Relaxed surfaces of Ti4In2CN (P-3m1)

Miller indices refer to the conventional cell with roughly a = 3.1 Å, c = 14.1 Å. A slab's termination, or an adsorbate's site, needn't be the most stable one. Unless it was free, the lattice is the bulk crystal's, which may come from another functional.

A (10-10) slab with H added as an adsorbate (C8HIn16N8Ti32), relaxed in r2SCAN with the first 32 atoms held:
65
Lattice="6.2267 0 0 0 13.9909 0 0 0 26.3836" pbc="T T F"
In 1.557 10.407 6.092
In 4.67 10.407 6.092
Ti 0 12.797 7.138
Ti 3.113 12.797 7.138
Ti 0 8.117 7.247
Ti 3.113 8.117 7.247
C 1.557 13.956 7.838
C 4.67 13.956 7.838
N 1.557 6.988 7.919
N 4.67 6.988 7.919
Ti 0 1.045 8.803
Ti 3.113 1.045 8.803
Ti 0 5.973 8.851
Ti 3.113 5.973 8.851
In 0 10.478 8.866
In 3.113 10.478 8.866
In 1.557 3.526 9.44
In 4.67 3.526 9.44
Ti 1.557 12.837 9.724
Ti 4.67 12.837 9.724
Ti 1.557 8.124 9.76
Ti 4.67 8.124 9.76
N 0 7.012 10.63
N 3.113 7.012 10.63
C 0 13.966 10.605
C 3.113 13.966 10.605
Ti 1.557 1.1 11.459
Ti 4.67 1.1 11.459
Ti 1.557 5.914 11.489
Ti 4.67 5.914 11.489
In 1.557 10.481 11.644
In 4.67 10.481 11.644
In 0 3.511 12.238
In 3.113 3.512 12.236
Ti 0 8.078 12.393
Ti 3.113 8.078 12.392
Ti 0 12.891 12.424
Ti 3.113 12.889 12.423
C 1.555 0.023 13.282
C 4.672 0.023 13.282
N 1.556 6.981 13.254
N 4.67 6.981 13.254
Ti 3.113 1.153 14.15
Ti 0 5.865 14.126
Ti 3.113 5.867 14.121
Ti 0 1.155 14.173
In 0 10.469 14.432
In 3.113 10.47 14.439
In 1.563 3.51 15.007
In 4.664 3.51 15.007
Ti 1.559 8.028 15.025
Ti 4.668 8.028 15.025
Ti 1.546 12.945 15.089
Ti 4.681 12.945 15.089
C 3.113 0.013 16.007
N 0 7.028 15.961
N 3.113 7.018 15.961
C 0 0.025 16.056
Ti 1.536 5.892 16.626
Ti 4.691 5.892 16.626
Ti 1.589 1.192 16.753
Ti 4.638 1.192 16.753
In 0 3.59 17.785
In 3.113 3.778 17.807
H 3.113 1.721 17.925

A (10-10) slab with H added as an adsorbate (C8HIn16N8Ti32), relaxed in r2SCAN with the first 32 atoms held:
65
Lattice="6.2267 0 0 0 13.9909 0 0 0 26.3836" pbc="T T F"
In 1.557 10.407 6.092
In 4.67 10.407 6.092
Ti 0 12.797 7.138
Ti 3.113 12.797 7.138
Ti 0 8.117 7.247
Ti 3.113 8.117 7.247
C 1.557 13.956 7.838
C 4.67 13.956 7.838
N 1.557 6.988 7.919
N 4.67 6.988 7.919
Ti 0 1.045 8.803
Ti 3.113 1.045 8.803
Ti 0 5.973 8.851
Ti 3.113 5.973 8.851
In 0 10.478 8.866
In 3.113 10.478 8.866
In 1.557 3.526 9.44
In 4.67 3.526 9.44
Ti 1.557 12.837 9.724
Ti 4.67 12.837 9.724
Ti 1.557 8.124 9.76
Ti 4.67 8.124 9.76
N 0 7.012 10.63
N 3.113 7.012 10.63
C 0 13.966 10.605
C 3.113 13.966 10.605
Ti 1.557 1.1 11.459
Ti 4.67 1.1 11.459
Ti 1.557 5.914 11.489
Ti 4.67 5.914 11.489
In 1.557 10.481 11.644
In 4.67 10.481 11.644
In 0 3.51 12.239
In 3.113 3.512 12.244
Ti 0 8.08 12.393
Ti 3.113 8.077 12.394
Ti 0 12.891 12.426
Ti 3.113 12.893 12.426
C 1.557 0.027 13.28
C 4.67 0.027 13.28
N 1.56 6.98 13.256
N 4.667 6.98 13.256
Ti 0 5.867 14.105
Ti 3.113 5.868 14.139
Ti 0 1.157 14.165
Ti 3.113 1.157 14.167
In 0 10.466 14.439
In 3.113 10.474 14.431
In 1.548 3.526 15.018
In 4.679 3.526 15.018
Ti 1.566 8.03 15.024
Ti 4.66 8.03 15.024
Ti 1.554 12.941 15.08
Ti 4.673 12.941 15.08
N 0 7.049 15.913
C 0 0.026 16.05
C 3.113 0.009 16.047
N 3.113 7.01 15.966
Ti 1.577 1.182 16.732
Ti 4.65 1.182 16.732
Ti 1.518 5.898 16.653
Ti 4.709 5.898 16.653
In 0 3.367 17.817
In 3.113 3.603 17.792
H 0 5.43 17.843

A (10-10) slab with H added as an adsorbate (C8HIn16N8Ti32), relaxed in r2SCAN with the first 32 atoms held:
65
Lattice="6.2267 0 0 0 13.9909 0 0 0 26.3836" pbc="T T F"
In 1.557 10.407 6.092
In 4.67 10.407 6.092
Ti 0 12.797 7.138
Ti 3.113 12.797 7.138
Ti 0 8.117 7.247
Ti 3.113 8.117 7.247
C 1.557 13.956 7.838
C 4.67 13.956 7.838
N 1.557 6.988 7.919
N 4.67 6.988 7.919
Ti 0 1.045 8.803
Ti 3.113 1.045 8.803
Ti 0 5.973 8.851
Ti 3.113 5.973 8.851
In 0 10.478 8.866
In 3.113 10.478 8.866
In 1.557 3.526 9.44
In 4.67 3.526 9.44
Ti 1.557 12.837 9.724
Ti 4.67 12.837 9.724
Ti 1.557 8.124 9.76
Ti 4.67 8.124 9.76
N 0 7.012 10.63
N 3.113 7.012 10.63
C 0 13.966 10.605
C 3.113 13.966 10.605
Ti 1.557 1.1 11.459
Ti 4.67 1.1 11.459
Ti 1.557 5.914 11.489
Ti 4.67 5.914 11.489
In 1.557 10.481 11.644
In 4.67 10.481 11.644
In 0.003 3.51 12.239
In 3.11 3.51 12.239
Ti 0.002 8.076 12.394
Ti 3.112 8.076 12.394
Ti 0 12.892 12.426
Ti 3.114 12.892 12.426
C 1.557 0.029 13.279
C 4.67 0.032 13.281
N 1.557 6.961 13.258
N 4.67 6.971 13.255
Ti 3.115 5.868 14.123
Ti 6.225 5.868 14.123
Ti 0.003 1.159 14.166
Ti 3.11 1.159 14.166
In 0 10.46 14.446
In 3.113 10.46 14.446
In 4.67 3.52 15.027
In 1.557 3.551 15.047
Ti 1.557 8.012 15.016
Ti 4.67 8.017 15.024
Ti 1.557 12.942 15.076
Ti 4.67 12.94 15.074
N 0.004 6.983 15.949
N 3.109 6.983 15.949
C 0 0.025 16.044
C 3.113 0.025 16.044
Ti 4.67 1.174 16.747
Ti 4.67 5.886 16.661
Ti 1.557 1.174 16.753
Ti 1.557 5.984 16.84
In 3.127 3.568 17.766
In 6.213 3.568 17.766
H 1.557 6.681 18.442
